Relaxed structures: amorphous Si25Ga12Te42Se21

A learned potential made each cell by melting and quenching, and DFT then relaxed it at 0 K.

A cell of the glass, with its volume free (12 Ga, 21 Se, 25 Si and 42 Te atoms), relaxed in r2SCAN+rVV10:
100
Lattice="14.8424 0 0 0 14.8424 0 0 0 14.8424" pbc="T T T"
Te 5.749 6.088 0.03
Se 11.19 9.262 0.261
Si 0.905 5.819 0.779
Te 5.161 1.531 0.89
Te 9.053 0.99 1.045
Te 0.987 1.652 1.15
Se 13.483 6.27 1.068
Si 11.513 0.574 1.451
Ga 5.319 4.07 1.549
Se 12.181 2.746 1.765
Te 2.32 7.601 1.942
Te 5.35 12.404 2.25
Si 3.157 0.923 2.26
Si 1.03 3.961 2.257
Te 1.261 11.98 2.33
Te 7.241 8.394 2.586
Te 10.166 12.205 2.804
Si 3.183 13.505 2.979
Te 10.399 6.051 3.099
Se 3.117 4.364 3.227
Si 11.855 13.992 3.285
Te 6.874 4.113 3.623
Si 8.007 6.331 3.759
Si 12.48 2.799 4.039
Te 14.275 13.42 4.034
Te 6.766 14.24 4.085
Si 3.017 2.236 4.173
Si 14.665 3.635 4.29
Ga 8.255 9.414 4.787
Si 11.016 4.403 4.945
Si 10.197 10.908 5.015
Se 1.009 1.907 5.231
Te 12.293 9.53 5.239
Te 11.791 0.66 5.312
Te 0.782 7.545 5.387
Te 2.968 13.429 5.484
Se 4.626 2.26 5.756
Si 4.997 0.015 5.851
Te 4.62 6.755 5.874
Si 14.584 5.323 5.984
Se 8.451 7.14 6.03
Te 6.138 10.538 5.952
Te 9.08 3.241 6.061
Ga 13.728 11.472 6.101
Ga 7.376 12.864 6.329
Te 12.21 5.843 6.648
Te 9.85 12.574 6.867
Se 1.052 10.729 7.195
Si 6.513 7.132 7.452
Si 0.732 8.479 7.739
Ga 3.483 5.419 7.807
Se 13.021 12.935 7.814
Te 1.061 4.21 7.935
Te 6.176 14.461 7.98
Si 6.72 9.382 8.188
Ga 10.081 2.985 8.446
Te 12.652 2.895 8.687
Se 8.96 9.295 8.746
Ga 0.312 12.791 8.785
Te 2.124 14.581 8.779
Te 5.179 3.706 8.891
Se 13.821 7.913 9.046
Te 2.652 7.551 9.245
Si 6.717 5.602 9.336
Se 8.898 1.299 9.624
Te 4.938 10.55 9.582
Ga 0.455 6.103 9.779
Te 9.214 5.23 9.879
Si 9.129 10.188 10.838
Ga 12.735 1.758 10.96
Se 8.143 12.229 10.996
Ga 2.791 13.442 11.006
Se 11.834 14.303 11.01
Se 5.875 6.653 11.212
Te 1.933 10.949 11.205
Ga 8.837 2.971 11.293
Se 11.32 10.552 11.295
Te 14.32 12.374 11.367
Si 6.008 11.654 11.617
Se 14.679 5.041 11.827
Te 0.296 2.141 11.949
Te 5.106 13.935 12.043
Se 8.614 8.631 12.442
Se 12.275 7.22 12.486
Te 6.659 2.718 12.618
Se 3.346 3.9 12.587
Si 5.385 4.881 12.695
Te 2.812 7.848 12.698
Te 0.91 14.295 12.798
Te 11.042 2.753 12.862
Si 10.843 8.943 12.877
Si 10.97 0.184 12.982
Ga 1.751 5.552 13.311
Te 5.999 10.213 13.747
Te 8.764 14.074 13.78
Si 13.046 8.014 14.511
Se 12.543 14.405 14.544
Te 14.607 9.992 14.585
Si 2.12 9.034 14.731
Te 3.579 11.21 14.743

A cell of the glass, with its volume free (12 Ga, 21 Se, 25 Si and 42 Te atoms), relaxed in r2SCAN+rVV10:
100
Lattice="14.7983 0 0 0 14.7983 0 0 0 14.7983" pbc="T T T"
Te 12.639 2.705 0.062
Si 8.162 11.112 0.164
Si 3.543 3.135 0.607
Si 14.386 8.625 0.694
Ga 10.17 1.76 1.042
Te 7.759 13.437 1.112
Si 12.545 7.284 1.195
Te 9.044 4.118 1.262
Te 4.253 5.434 1.342
Te 5.437 1.696 1.558
Se 1.579 3.079 1.81
Se 13.426 5.449 2.214
Si 5.148 10.836 2.281
Te 2.716 13.998 2.404
Te 11.007 8.699 2.619
Te 7.662 10.149 2.562
Te 3.758 8.798 2.724
Se 0.228 9.382 2.755
Te 10.669 12.824 2.845
Si 2.892 4.324 3.196
Te 10.539 0.75 3.42
Te 6.795 6.237 3.589
Ga 4.432 12.564 3.791
Si 13.04 9.499 3.929
Te 14.467 1.043 3.97
Si 2.201 0.701 4.323
Ga 8.588 11.997 4.452
Te 12.895 12.009 4.512
Ga 13.298 5.645 4.633
Te 1.73 6.082 4.558
Si 5.072 7.878 4.63
Te 6.719 13.921 4.605
Te 3.756 2.632 4.918
Te 10.689 4.654 4.903
Ga 8.77 6.424 5.15
Te 13.969 3.177 5.614
Te 3.077 11.791 5.835
Te 13.231 7.98 5.93
Se 6.101 9.386 5.929
Si 3.604 6.795 6.09
Se 9.595 10.711 6.222
Si 2.518 14.19 6.27
Te 7.928 2.86 6.58
Te 10.159 14.343 7.057
Si 6.381 14.087 7.162
Si 10.097 3.949 7.296
Se 5.074 5.524 7.284
Se 8.83 7.536 7.309
Te 0.282 14.348 7.446
Ga 6.293 7.582 7.568
Te 2.303 8.4 7.595
Si 8.083 0.731 7.883
Si 9.193 12.187 7.93
Si 4.196 14.709 7.858
Se 0.031 5.093 8.219
Se 6.908 12.161 8.245
Se 11.712 2.806 8.49
Si 9.553 5.767 8.647
Te 4.217 2.228 8.838
Si 1.189 6.84 9.292
Si 12.884 4.592 9.411
Se 11.556 6.451 9.546
Te 3.675 12.847 9.535
Se 5.944 8.777 9.611
Si 1.357 13.738 9.616
Se 10.336 12.01 9.933
Se 7.87 5.314 10.069
Te 8.258 0.946 10.313
Te 14.284 8.27 10.489
Se 1.261 0.969 10.832
Te 2.877 5.774 10.834
Ga 5.824 1.821 10.86
Se 9.621 8.637 10.931
Se 14.724 12.456 10.858
Ga 7.539 7.534 10.99
Ga 4.229 7.952 11.221
Se 13.784 3.91 11.421
Te 12.12 0.211 11.468
Si 9.133 10.77 11.5
Te 2.873 10.11 11.628
Se 7.012 11.519 11.643
Si 14.512 14.445 12.01
Si 12.169 2.559 12.339
Se 10.067 3.447 12.313
Si 0.864 8.905 12.506
Te 5.03 14.571 12.505
Te 6.354 3.718 12.591
Ga 2.641 0.741 12.999
Te 6.077 7.623 13.216
Se 2.739 3.093 13.299
Ga 6.357 10.259 13.604
Te 11.433 6.776 13.778
Te 14.172 10.478 13.788
Te 10.373 11.057 13.77
Te 8.849 0.325 14.011
Ga 6.361 1.589 13.995
Si 10.763 4.438 14.303
Te 1.243 7.134 14.273
Te 0.642 14.415 14.319
Te 4.291 11.321 14.763

A cell of the glass, with its volume free (12 Ga, 21 Se, 25 Si and 42 Te atoms), relaxed in r2SCAN+rVV10:
100
Lattice="14.9616 0 0 0 14.9616 0 0 0 14.9616" pbc="T T T"
Te 12.571 12.772 0.173
Te 12.262 7.638 0.359
Si 2.671 4.31 0.54
Si 10.808 5.624 0.458
Si 7.502 6.351 0.496
Te 3.473 6.687 0.455
Te 5.541 11.675 0.525
Se 0.382 4.482 0.627
Se 12.086 3.801 0.972
Si 7.176 9.784 0.977
Se 9.294 10.706 1.075
Te 10.015 1.031 1.424
Si 5.594 6.447 1.791
Te 1.722 12.508 1.76
Te 14.725 0.897 1.998
Se 9.178 6.027 2.025
Si 11.138 13.775 1.96
Ga 14.13 12.336 2.246
Te 4.141 0.911 2.257
Si 3.463 3.315 2.527
Si 0.052 3.423 2.634
Si 9.416 12.299 2.731
Te 6.194 8.615 3.032
Se 7.722 13.803 3.031
Si 12.837 4.114 3.149
Te 5.68 4.312 3.138
Ga 1.968 14.694 3.097
Te 14.084 10.007 3.337
Te 12.96 14.291 3.808
Se 1.789 3.736 4.083
Te 13.026 6.393 4.117
Se 4.508 12.357 4.307
Se 10.346 9.029 4.412
Te 11.54 2.771 4.808
Si 9.648 11.171 4.764
Si 6.65 12.934 4.829
Si 12.316 9.989 5.083
Te 2.35 9.565 5.471
Te 1.925 0.128 5.693
Te 8.874 5.812 5.695
Ga 11.472 5.19 5.825
Se 7.657 11.177 5.887
Se 11.488 11.993 5.897
Te 5.522 7.087 6.059
Te 6.09 0.075 6.182
Si 3.925 13.624 6.154
Se 13.569 8.825 6.601
Se 14.863 12.417 6.724
Se 5.699 3.351 6.865
Si 3.51 8.12 7.133
Ga 8.006 3.829 7.301
Se 1.888 6.538 7.464
Ga 1.713 11.067 7.475
Te 9.504 1.818 7.707
Te 13.583 1.329 7.848
Si 5.365 5.363 7.896
Ga 9.276 6.788 8.119
Te 3.849 12.392 8.292
Si 12.304 8.301 8.439
Te 2.669 2.863 8.519
Te 11.806 5.723 8.473
Ga 14.518 13.965 8.475
Ga 7.544 0.38 8.606
Te 9.974 9.246 8.6
Si 3.157 5.281 8.881
Se 4.599 8.914 8.985
Te 8.512 13.001 9.049
Te 7.407 5.448 9.503
Se 1.027 9.77 9.53
Ga 0.431 2.052 9.593
Si 13.832 9.105 10.135
Te 12.478 13.199 10.121
Te 1.5 14.621 10.191
Te 5.871 1.379 10.314
Ga 2.951 8.568 10.659
Te 2.796 6.027 11.239
Si 13.066 10.984 11.328
Si 7.949 13.075 11.466
Te 14.516 3.336 11.715
Te 10 6.613 11.735
Se 14.161 7.614 11.795
Te 7.171 10.692 11.761
Ga 14.472 13.997 11.759
Si 6.214 14.574 12.051
Se 4.266 13.369 12.296
Se 11.206 10.285 12.378
Te 10.248 2.58 12.46
Ga 11.961 8.001 12.777
Te 0.009 11.702 12.877
Te 3.27 9.684 13.005
Si 5.115 11.363 13.022
Te 9.938 13.574 12.979
Te 14.02 1.196 13.303
Te 3.146 2.934 13.402
Si 9.677 4.852 13.459
Si 9.211 0.802 13.968
Se 7.443 4.64 13.962
Se 7.558 8.3 14.227
Te 6.724 0.68 14.29
Te 1.854 0.776 14.423

A cell of the glass, with its volume free (12 Ga, 21 Se, 25 Si and 42 Te atoms), relaxed in r2SCAN+rVV10:
100
Lattice="14.8566 0 0 0 14.8566 0 0 0 14.8566" pbc="T T T"
Si 7.012 9.66 0.178
Ga 14.478 13.235 0.179
Te 1.039 8.357 0.334
Te 10.197 2.783 0.353
Te 7.147 0.385 0.473
Si 1.567 4.149 0.617
Se 9.255 9.853 0.582
Te 3.581 0.011 0.688
Te 14.006 4.867 0.69
Si 9.118 7.527 0.672
Se 10.913 13.811 0.964
Se 6.776 7.474 1.073
Te 5.489 11.417 1.285
Te 3.191 6.031 1.382
Te 1.422 2.255 2.254
Te 10.739 6.571 2.354
Ga 6.629 13.616 2.617
Si 10.022 2.12 2.796
Te 0.142 13.83 2.763
Te 12.983 9.776 2.887
Te 4.66 4.361 3.128
Si 10.132 14.527 3.058
Te 12.284 2.963 3.758
Se 8.348 3.229 3.892
Te 8.595 12.73 3.915
Ga 9.005 5.604 4.021
Ga 14.682 11.417 4.005
Te 2.373 10.812 4.125
Te 5.092 0.163 4.193
Ga 2.226 3.876 4.165
Ga 13.324 0.489 4.325
Te 0.355 5.612 4.418
Te 7.26 7.474 4.588
Se 11.479 14.003 4.771
Si 5.405 5.955 5.076
Si 12.478 9.534 5.313
Te 3.568 7.509 5.756
Se 10.215 9.448 5.84
Te 5.656 11.288 5.98
Ga 11.228 3.486 6.199
Se 13.04 7.456 6.223
Se 14.649 0.429 6.363
Se 9.819 5.529 6.394
Te 13.728 11.401 6.415
Si 3.144 11.512 6.42
Si 5.412 13.778 6.415
Se 6.063 4.26 6.484
Te 2.355 2.752 6.618
Ga 0.547 4.788 6.836
Si 10.896 7.559 6.933
Te 2.996 13.857 7.278
Te 9.583 1.817 7.377
Si 4.126 4.223 7.691
Te 13.12 3.876 7.939
Si 3.323 6.372 8.004
Si 13.448 1.335 8.067
Te 10.842 12.91 8.206
Te 2.359 10.097 8.4
Te 6.735 14.651 8.376
Se 1.166 6.247 8.63
Te 7.468 10.311 8.625
Si 11.299 0.448 8.688
Ga 8.399 12.704 9.18
Si 10.838 7.956 9.279
Se 4.427 3.302 9.744
Te 4.816 7.398 9.713
Se 7.783 5.079 9.769
Te 13.018 9.209 9.772
Se 0.014 1.807 9.867
Te 14.24 12.747 10.215
Si 9.157 3.265 10.28
Se 11.425 5.983 10.357
Si 1.582 11.452 10.417
Si 5.635 5.119 10.542
Te 8.893 8.902 10.56
Si 0.187 0.006 11.243
Te 11.565 1.003 11.185
Si 12.987 7.288 11.372
Se 2.516 0.096 11.489
Te 7.568 1.774 11.63
Se 1.215 9.47 11.552
Te 5.422 12.676 11.824
Se 0.027 6.11 11.887
Te 8.877 12.615 11.852
Si 2.93 12.7 11.946
Si 9.408 0.147 12.232
Te 5.187 5.057 12.991
Se 6.179 9.32 12.962
Te 9.281 6.356 13.337
Se 2.188 3.475 13.377
Ga 6.785 7.004 13.392
Se 12.394 7.913 13.533
Si 0.481 10.233 13.578
Te 14.3 0.67 13.663
Ga 2.111 1.143 13.796
Si 14.312 6.792 13.996
Te 13.089 11.25 14.098
Te 2.054 12.088 14.347
Ga 5.436 13.434 14.299
Si 9.624 0.4 14.59

A cell of the glass, with its volume free (12 Ga, 21 Se, 25 Si and 42 Te atoms), relaxed in r2SCAN+rVV10:
100
Lattice="14.8642 0 0 0 14.8642 0 0 0 14.8642" pbc="T T T"
Te 13.32 4.703 0.006
Te 10.963 7.313 0.276
Te 1.973 12.432 0.544
Te 3.137 0.087 0.726
Ga 12.868 8.984 0.875
Te 8.908 4.078 1.124
Te 11.01 0.408 1.196
Se 12.53 11.449 1.173
Ga 8.599 1.334 1.414
Te 5.896 11.355 1.746
Te 1.354 3.106 2.115
Ga 14.654 12.383 2.266
Si 14.373 4.798 2.434
Si 3.585 11.801 2.482
Te 7.786 7.917 2.612
Te 6.479 0.865 2.788
Se 0.353 6.835 2.824
Se 14.304 14.64 2.889
Si 9.261 5.902 3.005
Si 13.19 7.973 3.065
Te 2.474 9.725 3.38
Te 5.489 4.568 3.834
Si 11.471 6.436 3.812
Te 12.49 4.081 3.872
Te 9.652 9.45 3.878
Si 0.385 10.976 4.132
Te 3.778 13.644 4.161
Ga 5.939 12.069 4.332
Ga 7.941 4.899 4.8
Te 13.504 9.448 5.1
Si 13.916 14.211 5.102
Ga 7.337 0.876 5.242
Te 8.013 13.196 5.436
Te 11.478 13.618 5.409
Te 9.22 2.683 5.651
Se 2.249 3.545 5.91
Te 5.74 10.034 5.892
Si 4.472 4.016 6.002
Te 14.253 1.628 6.062
Se 11.406 6.761 6.102
Si 9.602 8.2 6.101
Te 0.616 12.502 6.16
Te 7.688 6.703 6.672
Te 5.623 1.851 7.101
Te 2.39 9.291 7.142
Ga 7.668 11.075 7.261
Te 3.573 0.059 7.62
Se 9.792 9.842 7.613
Se 0.142 6.064 7.664
Si 2.075 4.827 7.845
Te 4.391 5.802 7.786
Si 11.324 14.381 7.836
Si 12.958 1.209 8.165
Ga 9.531 2.556 8.37
Se 9.276 0.184 8.565
Si 0.839 8.025 8.694
Te 11.946 3.346 8.963
Se 5.781 8.68 9.211
Te 13.934 9.748 9.235
Si 3.561 9.219 9.347
Te 11.697 12.471 9.471
Te 7.802 4.119 9.599
Te 14.761 0.312 9.683
Te 7.707 11.964 9.714
Se 1.621 3.749 9.829
Ga 4.136 0.481 10.118
Te 4.096 3.186 10.439
Se 2.296 7.606 10.421
Se 3.708 11.198 10.454
Si 5.918 10.512 10.572
Se 6.455 0.083 10.652
Te 9.062 7.723 10.924
Si 13.027 13.957 11.005
Te 12.875 6.408 11.384
Se 5.266 6.497 11.62
Ga 13.034 9.127 11.607
Se 2.73 14.154 11.695
Si 7.769 3.5 12.03
Se 11.797 0.648 12.19
Si 6.592 1.508 12.376
Si 6.959 7.806 12.389
Te 10.876 10.369 12.583
Ga 10.438 6.48 12.723
Te 14.382 12.604 12.669
Se 6.347 9.98 12.774
Si 4.435 2.377 12.915
Se 0.55 1.839 13.13
Te 10.036 3.785 13.174
Ga 6.31 5.037 13.212
Si 2.652 0.903 13.256
Te 8.62 13.208 13.332
Si 14.515 6.429 13.357
Te 2.001 5.543 13.503
Te 14.75 8.928 13.803
Si 12.199 12.124 13.821
Si 10.929 14.137 13.823
Se 7.191 0.257 14.31
Se 7.423 6.816 14.382
Si 0.794 3.581 14.564
Se 4.7 3.812 14.625

A cell of the glass, with its volume free (12 Ga, 21 Se, 25 Si and 42 Te atoms), relaxed in r2SCAN+rVV10:
100
Lattice="14.9514 0 0 0 14.9514 0 0 0 14.9514" pbc="T T T"
Si 13.759 8.154 0.022
Se 12.125 9.827 0.034
Ga 3.731 14.508 0.142
Te 14.229 2.765 0.189
Te 4.082 9.17 0.29
Te 6.169 13.529 0.283
Se 9.743 1.001 0.635
Te 12.328 6.309 1.06
Si 8.938 3.161 1.201
Te 2.266 12.582 1.199
Te 3.317 1.874 1.512
Ga 7.412 0.328 1.622
Se 6.685 2.711 1.619
Si 0.787 1.611 1.87
Te 0.288 9.049 1.947
Ga 2.663 7.923 2.097
Si 11.268 9.864 2.157
Te 10.363 12.175 2.162
Te 0.134 14.081 2.178
Te 9.6 7.908 2.298
Ga 5.098 9.645 2.578
Si 10.18 1.097 2.98
Te 2.826 5.513 3.017
Se 10.138 3.423 3.112
Te 13.501 5.529 3.397
Se 6.216 7.465 3.378
Te 6.971 11.236 3.352
Se 12.18 0.434 3.705
Se 8.365 0.035 3.822
Se 0.484 2.369 3.934
Si 14.096 7.882 4.002
Si 12.561 9.614 4.109
Ga 11.627 13.015 4.333
Te 3.134 9.415 4.414
Ga 0.984 0.049 4.658
Ga 4.169 6.984 4.652
Si 7.246 9.134 4.666
Te 13.87 11.65 4.702
Si 9.267 8.057 4.812
Te 3.306 13.971 4.978
Te 8.484 5.925 5.984
Te 11.04 9.262 6.069
Te 0.467 7.861 6.182
Te 2.944 2.817 6.524
Te 10.188 13.191 6.457
Te 14.218 0.058 6.658
Se 6.407 9.423 6.766
Te 6.888 2.513 6.996
Ga 3.277 0.267 7.243
Te 4.531 6.3 7.253
Si 6.918 7.299 7.447
Te 14.606 3.839 7.492
Te 10.961 2.11 7.817
Si 4.832 3.755 7.799
Si 14.245 6.322 7.863
Te 11.755 6.4 8.229
Te 2.375 10.54 8.399
Ga 11.598 12.315 8.47
Si 12.369 3.984 8.616
Se 13.492 10.701 8.6
Te 1.029 14.635 8.729
Se 4.798 14.627 9.039
Si 6.58 1.072 9.064
Te 9.469 10.894 9.211
Ga 0.487 12.022 9.464
Se 0.535 7.137 9.675
Te 7.939 7.34 9.716
Te 8.631 14.749 9.828
Te 6.152 11.445 9.894
Si 9.811 2.022 10.057
Te 12.339 14.194 10.062
Se 8.496 3.883 10.338
Te 4.595 4.122 10.327
Si 3.82 10.633 10.41
Si 6.594 2.646 10.773
Si 12.687 3.611 10.941
Si 6.646 9.191 10.906
Ga 13.014 10.306 11.034
Te 0.41 3.214 11.125
Te 4.337 8.299 11.273
Si 14.875 5.781 11.387
Se 11.333 8.712 11.615
Si 9.793 10.374 11.656
Se 11.278 2.137 11.899
Si 0.634 11.826 11.922
Si 12.376 12.496 11.885
Se 12.69 5.591 12.081
Se 0.052 9.627 12.304
Te 3.091 12.115 12.326
Se 6.799 1.531 12.739
Te 3.049 0.636 12.756
Se 7.957 9.484 12.772
Se 10.309 12.246 12.901
Te 1.324 6.274 13.402
Te 14.229 13.347 13.407
Si 1.039 3.737 13.642
Se 4.536 4.596 13.87
Si 3.156 2.788 14.041
Ga 6.605 3.434 14.139
Te 8.82 4.866 14.389
